Relaxed structures from a DFT study of a Ga vacancy near the interface of Al2O3 on GaN(0001)

They can include metastable forms and reference structures, such as a clean host or a free molecule. Learned potentials proposed many of the starting structures, and made any amorphous part.

A periodic cell (Al52Ga74H4N75O79, charge -3), relaxed in HSE06:
284
Lattice="11.4785 0 0 -0.4415 11.47 0 -0.3313 -0.3754 23.6772" pbc="T T T"
N 2.482 3.984 0.05
N 7.802 5.467 0.04
N 0.744 10.064 0.018
N 8.689 2.429 0.112
N 10.899 4.768 0.069
N 6.906 8.531 0.142
N 6.486 0.15 0.219
N 0.288 1.67 0.17
N 4.694 6.243 0.174
N 1.633 7.045 0.235
N 3.848 9.336 0.158
N 9.982 7.811 0.289
N 9.098 10.871 0.259
Ga 5.103 1.455 0.667
Ga 2.112 2.178 0.681
Ga 10.43 3.001 0.743
Ga 7.303 3.711 0.676
Ga 4.258 4.444 0.746
Ga 2.493 10.6 0.728
Ga 8.249 0.707 0.843
Ga 1.167 5.22 0.761
Ga 9.531 5.974 0.78
Ga 6.506 6.727 0.769
Ga 3.427 7.553 0.813
Ga 0.286 8.335 0.815
Ga 5.61 9.808 0.806
Ga 10.915 11.32 0.772
Ga 8.631 9.068 0.874
N 2.079 2.199 2.648
N 5.148 1.435 2.652
N 10.466 2.968 2.693
N 7.357 3.721 2.667
N 4.272 4.483 2.702
N 1.194 5.256 2.707
N 9.577 6.005 2.729
N 6.494 6.781 2.72
N 3.403 7.557 2.739
N 0.318 8.325 2.743
N 5.611 9.851 2.738
N 2.507 10.617 2.687
N 10.918 11.372 2.71
N 8.248 0.687 2.762
N 8.684 9.088 2.789
Ga 3.395 0.933 3.336
Ga 0.321 1.697 3.343
Ga 5.603 3.21 3.335
Ga 6.472 0.179 3.366
Ga 8.695 2.48 3.363
Ga 2.512 3.974 3.354
Ga 10.913 4.745 3.371
Ga 7.807 5.495 3.356
Ga 4.728 6.268 3.358
Ga 1.638 7.037 3.379
Ga 10.024 7.798 3.376
Ga 6.918 8.566 3.397
Ga 3.836 9.352 3.365
Ga 0.76 10.108 3.386
Ga 9.145 10.883 3.384
N 6.496 0.19 5.307
N 3.404 0.951 5.282
N 0.331 1.708 5.289
N 8.72 2.479 5.309
N 5.621 3.233 5.286
N 2.524 3.993 5.303
N 10.931 4.755 5.308
N 7.826 5.524 5.295
N 4.742 6.297 5.299
N 1.651 7.05 5.309
N 10.044 7.817 5.309
N 6.941 8.597 5.325
N 3.854 9.364 5.299
N 0.766 10.119 5.314
N 9.16 10.899 5.312
Ga 4.294 4.513 5.941
Ga 11.37 -0.07 5.977
Ga 8.271 0.692 5.968
Ga 5.165 1.457 5.955
Ga 2.084 2.214 5.982
Ga 10.493 2.976 5.974
Ga 7.388 3.747 5.955
Ga 1.211 5.278 5.991
Ga 9.6 6.031 5.954
Ga 6.513 6.808 5.957
Ga 3.413 7.578 5.96
Ga 0.335 8.329 5.987
Ga 8.727 9.107 5.956
Ga 5.616 9.878 5.972
Ga 2.532 10.637 5.962
N -0.097 -0.057 7.899
N 8.282 0.7 7.912
N 5.168 1.477 7.889
N 2.09 2.226 7.932
N 10.51 2.977 7.918
N 7.404 3.757 7.892
N 4.309 4.542 7.877
N 1.22 5.289 7.928
N 9.614 6.026 7.872
N 6.544 6.843 7.887
N 3.438 7.604 7.882
N 0.36 8.339 7.901
N 8.753 9.137 7.871
N 5.637 9.909 7.908
N 2.557 10.652 7.877
Ga 8.739 2.481 8.548
Ga 5.625 3.259 8.514
Ga 7.856 5.557 8.549
Ga 4.767 6.342 8.519
Ga 7 8.648 8.535
Ga 6.504 0.233 8.57
Ga 3.41 0.939 8.59
Ga 0.332 1.687 8.633
Ga 2.556 4.021 8.568
Ga 10.928 4.777 8.568
Ga 10.075 7.829 8.572
Ga 3.86 9.384 8.553
Ga 0.793 10.116 8.611
Ga 9.197 10.899 8.575
Ga 1.677 7.103 8.66
N 5.634 3.282 10.44
N 4.859 6.358 10.436
N 9.913 7.772 10.399
N 0.87 10.281 10.439
N 6.49 0.305 10.522
N 3.435 0.972 10.532
N 8.747 2.489 10.486
N 2.614 3.992 10.519
N 10.925 4.775 10.529
N 7.831 5.525 10.491
N 1.866 6.971 10.519
N 6.997 8.729 10.461
N 3.883 9.409 10.491
N 9.224 10.93 10.522
N 0.311 1.719 10.615
Ga 7.396 3.75 11.037
Ga 1.255 5.318 11.044
Ga 2.109 2.23 11.14
Ga 4.383 4.607 11.058
Ga 9.613 6.111 11.113
Ga 6.591 6.913 11.053
Ga 3.503 7.613 11.115
Ga 8.864 9.12 11.079
Ga 5.643 9.961 11.051
Ga 8.303 0.698 11.181
Ga 5.126 1.571 11.178
Ga 10.473 3.006 11.163
Ga 2.515 10.621 11.18
Ga -0.451 11.276 11.229
H 8.32 0.648 12.726
O 6.714 7.402 12.849
O 7.29 3.357 12.864
O 4.859 4.796 12.919
O 1.147 5.052 12.89
O 4.08 7.553 12.928
O 5.441 10.043 12.892
O 4.686 2.029 12.989
O 1.84 2.422 12.995
O 9.159 6.182 12.953
O 9.184 9.012 12.96
O -0.126 10.796 13.079
O 2.641 10.851 13.092
O 10.368 3.122 13.154
Al 8.261 7.698 13.647
Al 5.635 3.341 13.761
Al 0.597 3.563 13.793
O 0.05 7.713 13.836
Al 5.473 8.443 13.804
Al 4.266 6.116 13.926
Al 4.227 10.869 13.934
Al 8.661 3.05 13.962
Al 10.758 9.32 13.951
Al 1.001 6.346 14.099
Al 3.012 2.363 14.344
Al 1.223 11.203 14.327
Al 9.684 5.744 14.548
O 2.678 6.145 14.745
O 8.713 1.467 14.8
O -0.182 5.064 14.889
O 7.007 8.674 14.898
O 5.572 0.504 14.988
O 4.2 3.556 15.012
O 4.356 9.408 14.985
O 8.696 4.425 15.09
O 5.38 6.731 15.143
O 3.105 0.754 15.191
O 0.479 0.858 15.166
O 6.724 3.034 15.248
O 9.159 7.292 15.206
O 9.538 10.309 15.192
Al 10.222 0.587 15.344
O 1.527 3.132 15.32
O 0.804 9.751 15.299
Al 7.046 1.241 15.594
Al 8.031 9.751 15.878
Al 6.595 7.443 16.342
Al 7.4 4.332 16.445
Al 4.498 0.848 16.477
Al 2.593 6.501 16.455
O 7.298 11.193 16.494
Al 0.743 2.045 16.614
O 0.872 6.653 16.555
Al 4.249 3.886 16.734
Al -0.002 5.138 16.683
Al 4.084 9.204 16.662
O 10.404 1.587 16.797
O 2.682 8.197 16.841
Al 0.912 8.828 16.783
O 7.545 6.092 17.033
Al 9.33 7.433 17.047
O 6.125 1.432 17.207
O 9.992 5.789 17.203
O 7.962 8.582 17.179
O 3.759 2.308 17.313
O 5.798 4.332 17.424
O 3.153 5.158 17.437
O 5.301 8.126 17.418
O 10.682 8.656 17.363
O 3.96 10.773 17.47
O 0.239 3.652 17.559
O 8.508 3.74 17.755
Al 7.112 0.326 18.041
Al 9.51 2.38 18.042
O 1.525 1.363 18.139
O 1.469 9.723 18.413
Al 8.868 5.363 18.621
O 8.487 1.094 18.737
Al 3.216 2.245 18.986
Al 10.202 9.216 18.999
Al 1.489 -0.126 19.119
O 9.499 7.207 19.112
Al 4.997 7.647 19.092
Al 5.795 4.568 19.207
O 5.888 10.739 19.222
O -0.679 10.957 19.159
Al 0.261 3.459 19.406
Al 2.843 5.289 19.38
O 4.566 5.974 19.414
O 1.532 6.58 19.38
Al 4.062 10.61 19.366
O 10.55 2.143 19.471
O 2.109 3.626 19.453
O 3.671 8.777 19.466
O 8.678 10.087 19.465
O 3.347 0.526 19.616
O 10.56 4.879 19.615
Al 1.836 8.39 19.619
Al 9.851 0.429 19.678
O 4.74 3.203 19.72
O 7.432 5.078 19.752
Al -0.37 6.627 19.829
Al 7.087 9.619 19.841
O 6.433 8.047 19.955
O 0.009 8.459 20.059
O 1.061 11.116 21.087
O 0.474 3.556 21.327
O 2.959 5.145 21.309
O 3.926 10.575 21.329
O 9.291 0.605 21.406
O 6.668 2.022 21.367
O 1.953 8.581 21.446
Al 3.088 0.4 21.648
O 3.338 2.226 21.56
Al 5.177 2.887 21.569
O 8.878 3.8 21.605
O 5.715 4.724 21.567
Al 7.521 5.072 21.65
O 10.733 6.324 21.594
O 7.178 9.717 21.623
O 7.945 6.869 21.736
O 4.764 7.597 21.738
Al 0.395 9.535 21.743
Al 2.181 3.606 21.822
Al 10.529 4.501 21.814
O 9.977 9.227 21.781
Al 8.287 2.092 21.909
Al 6.567 8.031 21.888
Al 4.408 5.858 21.997
Al 3.584 8.951 21.975
Al 9.548 7.5 22.143
Al 8.706 10.44 22.112
H -0.064 1.285 22.828
H 6.189 -0.25 22.878
H 1.299 6.704 22.895
N 3.035 0.478 23.633
N 5.205 2.834 23.654

A periodic cell (Al104Ga149H8N150O158, charge +4, net moment 1 μB), relaxed in HSE06:
569
Lattice="11.037 11.47 0 -11.92 11.47 0 -0.3313 -0.3754 23.6772" pbc="T T T"
N -4.05 16.965 0.036
N 0.358 21.566 0.037
N 2.534 4.008 0.087
N -3.613 5.502 0.06
N 0.799 10.087 0.064
N -3.17 13.924 0.104
N 8.303 13.928 0.128
N 2.087 15.473 0.086
N -0.957 16.257 0.123
N 0.339 1.695 0.201
N -0.522 4.79 0.156
N 4.754 6.261 0.18
N 6.97 8.548 0.159
N -4.514 8.563 0.16
N -7.571 9.37 0.186
N 3.907 9.357 0.21
N -5.378 11.647 0.236
N 6.102 11.641 0.242
N -0.1 13.161 0.198
N 4.309 17.741 0.172
N 1.683 7.067 0.282
N -1.431 7.839 0.314
N -2.319 10.898 0.269
N 9.162 10.888 0.294
N 1.247 18.537 0.252
N -1.865 19.302 0.274
Ga -8.93 10.634 0.74
Ga -6.756 12.959 0.672
Ga 4.724 12.952 0.682
Ga -9.757 13.667 0.701
Ga 1.718 13.667 0.711
Ga -4.557 15.211 0.665
Ga 6.916 15.209 0.679
Ga -1 3.008 0.784
Ga 1.234 5.244 0.813
Ga -1.9 6.012 0.823
Ga -4.925 6.76 0.773
Ga 3.488 7.566 0.834
Ga -5.812 9.838 0.825
Ga 5.677 9.825 0.83
Ga 2.553 10.627 0.755
Ga -0.513 11.345 0.797
Ga -3.619 12.206 0.844
Ga -1.442 14.485 0.768
Ga -7.6 15.936 0.753
Ga 3.869 15.948 0.754
Ga 0.786 16.722 0.8
Ga -2.339 17.478 0.791
Ga -5.356 18.215 0.773
Ga 3.04 19.052 0.817
Ga -0.096 19.834 0.825
Ga -0.947 22.813 0.8
Ga 0.343 8.36 0.86
Ga -2.793 9.097 0.888
Ga 8.695 9.078 0.878
Ga 7.864 12.199 0.856
N 2.11 2.216 2.675
N -0.979 2.985 2.734
N 4.306 4.502 2.717
N -4.95 6.803 2.738
N 6.529 6.799 2.733
N -8.939 10.637 2.707
N 2.541 10.64 2.721
N -0.527 11.394 2.746
N 10.953 11.39 2.742
N -6.736 12.927 2.667
N 4.743 12.928 2.672
N 1.671 13.687 2.682
N -1.421 14.458 2.722
N -4.526 15.212 2.671
N 6.952 15.213 2.682
N 3.866 15.976 2.718
N 0.786 16.749 2.742
N -2.309 17.501 2.744
N 1.229 5.277 2.759
N -1.868 6.037 2.787
N 3.437 7.576 2.773
N 0.351 8.348 2.808
N -2.755 9.109 2.83
N 8.722 9.102 2.802
N -5.833 9.872 2.766
N 5.647 9.868 2.768
N -3.635 12.178 2.775
N 7.845 12.176 2.785
N 2.996 19.048 2.757
N -0.089 19.816 2.761
Ga -8.49 12.42 3.336
Ga 2.991 12.426 3.344
Ga -6.28 14.7 3.327
Ga 5.196 14.701 3.332
Ga -4.079 16.983 3.348
Ga 0.354 1.709 3.358
Ga 2.552 3.985 3.358
Ga -0.533 4.756 3.381
Ga -3.65 5.512 3.357
Ga 4.767 6.282 3.354
Ga 1.679 7.053 3.397
Ga -1.422 7.824 3.407
Ga -4.535 8.584 3.396
Ga 6.958 8.58 3.398
Ga -7.615 9.374 3.365
Ga 3.871 9.374 3.371
Ga 0.797 10.143 3.4
Ga -2.303 10.915 3.387
Ga 9.18 10.894 3.388
Ga -5.416 11.673 3.363
Ga 6.067 11.668 3.366
Ga -0.091 13.191 3.355
Ga -3.199 13.973 3.362
Ga 8.282 13.967 3.371
Ga 2.105 15.466 3.355
Ga -0.981 16.24 3.373
Ga 4.318 17.76 3.356
Ga 1.228 18.533 3.383
Ga -1.862 19.288 3.377
Ga 0.353 21.596 3.391
N 0.342 1.713 5.322
N -2.745 2.496 5.335
N 2.534 4.003 5.322
N -0.538 4.761 5.345
N -3.644 5.537 5.325
N -6.718 6.314 5.32
N 4.755 6.309 5.312
N 6.958 8.61 5.345
N -7.619 9.378 5.323
N 3.855 9.387 5.331
N -2.301 10.925 5.349
N 9.178 10.902 5.339
N -5.409 11.673 5.323
N 6.069 11.675 5.322
N -8.504 12.427 5.3
N 2.977 12.436 5.312
N -0.102 13.194 5.323
N -3.193 13.965 5.328
N -6.288 14.718 5.294
N 5.197 14.718 5.3
N 2.095 15.481 5.32
N -0.985 16.247 5.33
N -4.079 17.01 5.304
N 1.219 18.537 5.334
N -1.865 19.302 5.329
N 0.336 21.597 5.337
N 1.667 7.062 5.363
N -1.416 7.84 5.427
N -4.53 8.609 5.354
N 0.782 10.155 5.363
Ga 4.306 4.523 5.923
Ga -1.881 6.001 5.922
Ga 6.526 6.818 5.938
Ga -8.055 7.589 5.939
Ga 3.449 7.593 5.941
Ga 0.395 8.374 5.948
Ga -2.78 9.16 5.921
Ga 5.631 9.891 5.95
Ga 7.845 12.169 5.947
Ga -6.748 12.944 5.936
Ga 4.742 12.943 5.941
Ga -4.528 15.238 5.937
Ga 3.868 15.994 5.917
Ga -2.32 17.524 5.944
Ga -0.095 -0.068 5.977
Ga 2.099 2.22 5.968
Ga -0.975 2.972 5.977
Ga 1.222 5.268 5.977
Ga -4.957 6.818 5.959
Ga 8.739 9.114 5.958
Ga -5.865 9.898 5.955
Ga -8.946 10.651 5.96
Ga 2.551 10.669 5.978
Ga -0.543 11.433 5.988
Ga -3.65 12.189 5.961
Ga 1.657 13.705 5.963
Ga -1.426 14.471 5.959
Ga 6.954 15.222 5.953
Ga 0.773 16.76 5.968
Ga -0.107 19.815 5.968
N -0.088 -0.068 7.936
N 2.083 2.231 7.935
N -4.073 3.776 7.919
N 4.286 4.551 7.875
N -1.873 6.043 7.936
N -4.927 6.848 7.93
N 6.522 6.846 7.886
N -8.055 7.596 7.895
N 3.425 7.619 7.897
N 8.748 9.123 7.912
N -2.743 9.16 7.934
N -5.858 9.907 7.918
N 5.611 9.909 7.906
N -8.958 10.654 7.914
N -3.646 12.166 7.936
N 7.846 12.171 7.905
N -6.766 12.953 7.888
N 4.724 12.954 7.897
N 1.642 13.713 7.934
N -1.431 14.47 7.927
N -4.532 15.246 7.893
N 3.869 16.013 7.869
N 0.758 16.769 7.944
N -2.335 17.533 7.896
N -0.11 19.814 7.924
N -0.971 2.987 7.952
N 1.194 5.283 7.958
N 0.374 8.393 8
N 2.519 10.68 7.955
N -0.546 11.436 7.97
Ga -1.422 7.85 8.116
Ga -2.752 2.474 8.531
Ga -6.722 6.327 8.483
Ga 4.761 6.334 8.489
Ga 1.696 7.063 8.523
Ga 6.967 8.644 8.496
Ga -4.524 8.656 8.524
Ga -7.64 9.386 8.524
Ga 3.851 9.404 8.541
Ga -5.445 11.709 8.543
Ga 6.069 11.698 8.523
Ga -3.211 13.971 8.512
Ga -6.312 14.739 8.487
Ga 5.177 14.733 8.496
Ga 2.115 15.502 8.515
Ga -1.039 16.273 8.546
Ga -4.093 17.039 8.534
Ga 1.22 18.567 8.548
Ga 0.342 1.686 8.611
Ga 2.557 4.001 8.55
Ga -0.57 4.763 8.59
Ga -3.643 5.548 8.572
Ga -10.704 10.11 8.592
Ga 0.779 10.208 8.614
Ga -2.299 10.94 8.596
Ga 9.184 10.904 8.56
Ga -8.516 12.424 8.569
Ga 2.974 12.466 8.583
Ga -0.113 13.225 8.606
Ga -1.87 19.295 8.566
N -6.69 6.341 10.414
N 4.771 6.365 10.42
N 6.969 8.704 10.431
N 5.152 14.742 10.439
N -6.325 14.763 10.413
N -2.756 2.484 10.476
N 2.584 3.985 10.522
N 1.897 6.856 10.471
N -4.505 8.716 10.482
N -7.661 9.387 10.471
N 3.797 9.45 10.508
N 9.204 10.918 10.513
N 6.048 11.743 10.467
N -5.486 11.752 10.502
N -8.546 12.408 10.526
N -3.221 13.978 10.459
N 2.139 15.524 10.475
N -1.078 16.293 10.521
N -4.127 17.051 10.498
N 1.243 18.554 10.531
N -1.87 19.269 10.523
N 0.34 1.639 10.61
N -0.616 4.743 10.599
N -3.66 5.54 10.56
N -10.695 10.047 10.556
O 0.802 10.464 10.591
N -2.241 10.95 10.587
N 2.946 12.499 10.558
N -0.132 13.261 10.606
N -0.972 7.806 10.778
Ga 5.638 9.962 11.041
Ga -4.574 15.256 11.015
Ga 0.75 16.758 10.955
Ga -4.147 3.676 11.066
Ga 4.361 4.596 11.081
Ga 1.212 5.174 11.107
Ga -4.978 6.887 11.073
Ga 6.509 6.914 11.069
Ga -8.01 7.599 11.078
Ga 3.529 7.658 11.134
Ga 8.759 9.145 11.083
Ga -5.942 9.97 11.063
Ga -3.731 12.259 11.15
Ga 4.728 12.991 11.14
Ga -1.507 14.518 11.115
Ga 3.906 16.058 11.067
Ga 2.109 2.214 11.208
Ga -1.01 2.86 11.157
N -0.008 8.098 11.208
Ga -8.974 10.632 11.196
Ga 2.57 10.745 11.232
Ga 7.832 12.153 11.155
Ga -6.833 13.048 11.165
Ga 1.652 13.8 11.184
Ga -0.123 19.748 11.233
Ga -12.002 11.279 11.285
Ga -2.415 17.552 11.261
Ga -3.011 9.44 11.362
Ga -0.57 11.555 11.373
Ga -2.046 5.583 11.528
H -3.689 11.956 12.666
H 7.873 12.166 12.697
O -4.878 7.328 12.836
O 6.583 7.457 12.824
O -4.657 14.854 12.817
O 0.613 16.612 12.78
O 1.026 5.017 12.912
O -7.585 7.452 12.872
O 3.897 7.597 12.92
O -2.354 8.799 12.913
O -6.142 9.932 12.89
O 5.39 10.086 12.867
O -7.234 13.513 12.919
O 6.824 14.822 12.9
O 4.227 16.118 12.945
O -7.149 16.302 12.923
O -2.845 20.479 12.912
O 1.805 2.436 13.038
O 4.522 13.122 12.987
O 1.33 14.086 13.016
O -1.615 14.527 13.038
O -1.135 2.995 13.086
O -8.92 10.815 13.08
O -2.927 17.636 13.114
O -0.221 19.398 13.147
O -0.692 22.215 13.078
O -2.452 6.016 13.25
O 2.555 10.952 13.174
O -0.452 11.502 13.433
Al -3.365 7.559 13.729
O 0.225 7.779 13.702
Al -6.333 14.811 13.738
Al -0.084 15.237 13.723
Al -3.768 19.187 13.656
Al 0.491 3.532 13.849
Al -6.191 8.311 13.821
Al 5.33 8.458 13.829
Al 5.101 14.654 13.776
Al -2.804 2.847 13.9
Al 4.078 6.136 13.914
Al 4.289 11.047 13.888
Al -3.307 14.403 13.895
Al 3.549 17.49 13.912
Al 0.382 17.932 13.919
Al -7.34 10.799 13.955
Al -1.349 20.722 14.058
Al 0.856 6.273 14.158
Al 1.152 11.146 14.287
Al -10.353 11.177 14.297
Al -0.943 8.858 14.412
Al -9.015 13.852 14.469
O -3.284 12.743 14.621
Al 2.153 14.027 14.564
O -0.785 16.78 14.735
O 2.524 6.097 14.782
O 8.139 12.756 14.778
O 1.96 17.664 14.754
O -0.324 5.075 14.918
O -4.525 8.527 14.86
O 6.989 8.638 14.858
Al -1.759 11.85 14.866
O -6.44 11.944 14.931
Al -2.623 17.233 14.909
O -6.393 6.777 15.035
O -7.227 9.348 14.991
O 4.315 9.552 14.961
O -7.727 15.015 15.017
O 3.585 14.953 15.041
O 0.394 0.823 15.133
Al -2.157 5.628 15.073
O 5.098 6.944 15.067
O -2.073 10.141 15.147
O -5.159 14.407 15.136
O -2.309 19.105 15.101
O -2.588 3.928 15.228
O -1.98 7.539 15.195
O 9.452 10.266 15.231
O 4.837 12.067 15.232
O -8.9 12.199 15.207
O -2.903 15.487 15.168
O 0.262 21.141 15.227
O 0.593 9.829 15.328
O 6.12 14.399 15.276
O 0.712 14.797 15.334
O 1.43 3.118 15.365
Al 9.696 11.991 15.367
O 1.674 12.482 15.369
Al -4.919 12.581 15.501
Al 6.531 12.622 15.655
O -4.415 17.373 15.661
O -3.97 5.878 15.754
Al -3.549 9.566 15.94
Al 8.001 9.611 15.957
Al 6.531 7.322 16.136
Al -5.025 7.253 16.157
O -1.167 12.754 16.288
Al -4.422 15.638 16.302
Al -4.059 4.147 16.36
O -4.331 11.008 16.405
Al 2.503 6.495 16.503
O 7.181 11.038 16.538
Al -7.429 12.295 16.477
Al -0.61 16.397 16.52
Al 1.944 17.915 16.522
Al 0.669 1.965 16.629
Al 4.111 9.181 16.637
Al 0.459 13.437 16.644
Al -0.106 5.046 16.706
Al -7.448 9.116 16.689
Al -7.564 15.397 16.745
O -1.132 1.465 16.822
O 0.796 6.51 16.764
O -8.956 8.185 16.83
O 2.605 8.253 16.75
Al 3.898 15.392 16.765
Al 0.98 9.08 16.912
Al 4.237 12.342 16.874
O -2.186 17.223 16.914
O 0.299 17.779 16.927
Al 0.529 20.627 16.883
O -1.722 5.776 16.998
O -3.566 8.258 17.135
O -5.749 12.88 17.125
Al -2.288 19.012 17.057
O -3.939 19.709 17.088
Al -1.943 7.546 17.165
O -6.204 7.984 17.349
O -8.088 13.805 17.299
O 3.256 5.201 17.426
O 5.333 8.062 17.355
O -0.725 8.824 17.427
O -7.492 10.735 17.441
O 5.841 12.918 17.36
O 3.376 13.801 17.389
O -5.964 15.918 17.363
O 5.466 15.926 17.426
O 2.806 16.655 17.405
O -1.137 20.33 17.421
O 0.043 3.533 17.543
O -0.508 14.882 17.465
O 4.004 10.726 17.551
Al -2.112 13.808 17.724
O -3.314 15.133 17.7
O -2.962 3.777 17.819
Al -1.868 2.439 18.05
Al -4.732 11.786 17.952
Al 6.822 11.741 18.135
O -10.399 12.836 18.112
O 1.111 12.867 18.22
O -3.192 12.472 18.336
O 1.554 9.807 18.484
O -9.922 9.86 18.465
Al -2.813 16.687 18.653
Al -2.416 5.288 18.753
O 8.138 12.611 18.768
O -1.805 7.166 19.024
Al -8.588 13.778 18.991
O -2.2 18.615 18.953
Al -6.422 7.664 19.086
Al 5.08 7.657 19.069
Al -1.173 9.302 19.124
Al 2.87 13.788 19.133
Al -1.618 20.769 19.1
O -5.519 10.818 19.204
Al -10.365 11.446 19.215
Al 1.123 11.407 19.245
Al -6.005 16.078 19.194
O 8.698 10.084 19.324
O 5.953 10.74 19.289
O -0.602 10.995 19.282
O 1.677 15.155 19.343
Al 5.445 16.097 19.262
O -1.05 22.474 19.32
Al 0.345 3.455 19.42
O 2.16 3.658 19.372
Al 2.954 5.3 19.387
O 4.673 5.987 19.404
O 1.67 6.617 19.432
O -7.732 8.823 19.399
O -2.768 10.077 19.378
Al -7.354 10.659 19.352
O -1.343 13.585 19.377
Al -0.14 14.876 19.401
O -1.173 16.369 19.421
Al 2.474 16.789 19.387
O 4.197 17.465 19.44
O 1.249 18.115 19.449
O -0.875 2.186 19.532
O -0.747 4.941 19.452
O 3.744 8.774 19.459
Al 4.138 10.594 19.456
Al -2.051 11.939 19.605
O 2.998 12.021 19.631
O -8.504 12.062 19.6
Al 1.495 19.917 19.643
O -3.942 5.183 19.738
Al 1.942 8.411 19.681
Al 9.475 11.968 19.726
O -7.098 14.73 19.673
O 4.376 14.728 19.73
O -4.341 16.592 19.661
Al -0.201 6.64 19.848
Al -0.629 18.096 19.773
O -4.992 8.1 19.938
Al 7.16 9.616 19.883
Al -4.356 9.682 19.863
O 6.501 8.049 19.954
O 0.109 8.463 20.084
O -0.33 19.944 20.06
O -10.323 11.19 21.136
O 1.151 11.153 21.147
O 0.551 3.636 21.333
O 3.065 5.133 21.304
O -7.476 10.618 21.316
O -2.631 12.095 21.331
O -5.173 13.562 21.324
O 0.079 15.029 21.314
O 2.596 16.587 21.312
O 3.988 10.584 21.368
O 8.892 12.085 21.433
O 6.303 13.56 21.368
O 2.029 8.62 21.495
O -9.437 8.659 21.459
O 2.921 13.733 21.503
O -6.093 16.241 21.518
O 5.368 16.246 21.545
O -1.132 17.758 21.524
O -2.504 3.853 21.604
O -0.709 6.305 21.576
O 7.281 9.714 21.642
O -4.233 9.755 21.631
O -8.502 13.75 21.55
Al -6.666 14.408 21.557
Al 4.816 14.412 21.597
O -2.939 15.309 21.579
Al -4.295 16.581 21.631
Al -3.869 5.129 21.684
O -3.46 6.923 21.741
O -6.654 7.64 21.741
Al -8.738 11.921 21.677
Al 2.726 11.897 21.702
O -3.883 18.366 21.714
O -1.872 20.725 21.739
O 4.837 7.624 21.762
O -1.434 9.259 21.758
Al 0.478 9.574 21.802
Al 0.042 21.066 21.767
Al 2.254 3.641 21.874
Al 6.643 8.038 21.907
Al -4.85 8.072 21.895
Al -3.568 13.6 21.895
Al 7.916 13.597 21.921
Al 1.777 15.102 21.88
Al -1.303 15.974 21.919
Al -0.863 4.51 21.955
Al 4.498 5.88 21.997
Al -7.814 9.008 22.009
Al 3.661 8.964 22.038
Al 4.028 17.364 21.987
Al -2.709 10.483 22.118
Al -2.272 18.978 22.121
Al -1.853 7.525 22.164
Al 8.783 10.459 22.158
H -0.017 1.301 22.86
H 1.347 6.726 22.941
H -5.677 11.239 22.894
H 5.805 11.236 22.9
H -0.447 12.774 22.856
H 0.913 18.189 22.911
N -6.651 14.337 23.648
N -8.821 11.986 23.653
N 2.656 11.983 23.662
N 4.812 14.336 23.654
